Relaxed structures: SnPt2Se6

In SnPt2Se6, every Pt atom was replaced by Ti, Ge or W. Each began in the structure of SnPt2Se6, and the atoms and the lattice relaxed within its symmetry.

SnPt2Se6 (C2/m), relaxed in rVV10 (our DFT code):
{"group": "C2/m", "cell": {"a": 11.758, "b": 3.834, "c": 10.503, "beta": 112.22}, "sites": [["Pt", "4i", 0.1686, 0.5, 0.3359], ["Se", "4i", 0.0109, 0, 0.2673], ["Se", "4i", 0.1746, 0.5, 0.5819], ["Se", "4i", 0.1823, 0.5, 0.0985], ["Sn", "2a", 0, 0, 0]]}

SnPt2Se6 (C2/m), relaxed in LDA (SIESTA):
{"group": "C2/m", "cell": {"a": 11.173, "b": 3.745, "c": 10.128, "beta": 111.04}, "sites": [["Pt", "4i", 0.1691, 0.5, 0.3363], ["Se", "4i", 0.0079, 0, 0.27], ["Se", "4i", 0.1704, 0.5, 0.5841], ["Se", "4i", 0.1872, 0.5, 0.0976], ["Sn", "2a", 0, 0, 0]]}

SnTi2Se6 (C2/m), relaxed in rVV10 (our DFT code):
{"group": "C2/m", "cell": {"a": 12.562, "b": 3.701, "c": 10.661, "beta": 115.54}, "sites": [["Se", "4i", 0.0028, 0, 0.2664], ["Se", "4i", 0.1752, 0.5, 0.5913], ["Se", "4i", 0.1759, 0.5, 0.103], ["Sn", "2a", 0, 0, 0], ["Ti", "4i", 0.1614, 0.5, 0.3496]]}

SnTi2Se6 (C2/m), relaxed in LDA (SIESTA):
{"group": "C2/m", "cell": {"a": 11.98, "b": 3.559, "c": 10.408, "beta": 115.42}, "sites": [["Se", "4i", 0.0031, 0, 0.2645], ["Se", "4i", 0.1617, 0.5, 0.5826], ["Se", "4i", 0.1869, 0.5, 0.1073], ["Sn", "2a", 0, 0, 0], ["Ti", "4i", 0.1709, 0.5, 0.3472]]}

SnGe2Se6 (C2/m), relaxed in r2SCAN+rVV10 (our DFT code) (doubtful: it relaxed to a cell whose proportions differ from the given one's by over 8%):
{"group": "C2/m", "cell": {"a": 12.795, "b": 3.672, "c": 10.541, "beta": 116.79}, "sites": [["Ge", "4i", 0.1682, 0.5, 0.3378], ["Se", "4i", 0.0096, 0, 0.261], ["Se", "4i", 0.1709, 0.5, 0.0944], ["Se", "4i", 0.1739, 0.5, 0.5815], ["Sn", "2a", 0, 0, 0]]}

SnGe2Se6 (C2/m), relaxed in LDA (SIESTA):
{"group": "C2/m", "cell": {"a": 11.427, "b": 3.721, "c": 10.226, "beta": 112.1}, "sites": [["Ge", "4i", 0.1693, 0.5, 0.3383], ["Se", "4i", 0.0039, 0, 0.7345], ["Se", "4i", 0.1585, 0.5, 0.5861], ["Se", "4i", 0.186, 0.5, 0.091], ["Sn", "2a", 0, 0, 0]]}

SnW2Se6 (C2/m), relaxed in r2SCAN+rVV10 (our DFT code):
{"group": "C2/m", "cell": {"a": 13.243, "b": 3.434, "c": 10.46, "beta": 118.85}, "sites": [["Se", "4i", 0.0246, 0, 0.2694], ["Se", "4i", 0.1548, 0.5, 0.5902], ["Se", "4i", 0.1761, 0.5, 0.1103], ["Sn", "2a", 0, 0, 0], ["W", "4i", 0.1943, 0.5, 0.3775]]}

SnW2Se6 (C2/m), relaxed in LDA (SIESTA):
{"group": "C2/m", "cell": {"a": 12.713, "b": 3.383, "c": 10.222, "beta": 117.08}, "sites": [["Se", "4i", 0.0211, 0, 0.2725], ["Se", "4i", 0.1466, 0.5, 0.5913], ["Se", "4i", 0.1854, 0.5, 0.1127], ["Sn", "2a", 0, 0, 0], ["W", "4i", 0.195, 0.5, 0.377]]}

SnGe2Se6 (C2/m), held on the lattice of SnPt2Se6, relaxed in rVV10 (our DFT code):
{"group": "C2/m", "cell": {"a": 11.752, "b": 3.835, "c": 10.5, "beta": 112.19}, "sites": [["Ge", "4i", 0.1684, 0.5, 0.3386], ["Se", "4i", 0.002, 0, 0.7354], ["Se", "4i", 0.1618, 0.5, 0.5862], ["Se", "4i", 0.1818, 0.5, 0.0905], ["Sn", "2a", 0, 0, 0]]}

SnGe2Se6 (C2/m), held on the lattice of SnPt2Se6, relaxed in r2SCAN+rVV10 (our DFT code):
{"group": "C2/m", "cell": {"a": 11.86, "b": 3.745, "c": 10.375, "beta": 113.58}, "sites": [["Ge", "4i", 0.1685, 0.5, 0.3379], ["Se", "4i", 0.0033, 0, 0.2628], ["Se", "4i", 0.1671, 0.5, 0.5829], ["Se", "4i", 0.1775, 0.5, 0.0932], ["Sn", "2a", 0, 0, 0]]}

SnGe2Se6 (C2/m), held on the lattice of SnPt2Se6, relaxed in LDA (SIESTA):
{"group": "C2/m", "cell": {"a": 11.166, "b": 3.746, "c": 10.123, "beta": 110.99}, "sites": [["Ge", "4i", 0.1693, 0.5, 0.3387], ["Se", "4i", 0.0053, 0, 0.7322], ["Se", "4i", 0.1569, 0.5, 0.5886], ["Se", "4i", 0.1874, 0.5, 0.0895], ["Sn", "2a", 0, 0, 0]]}
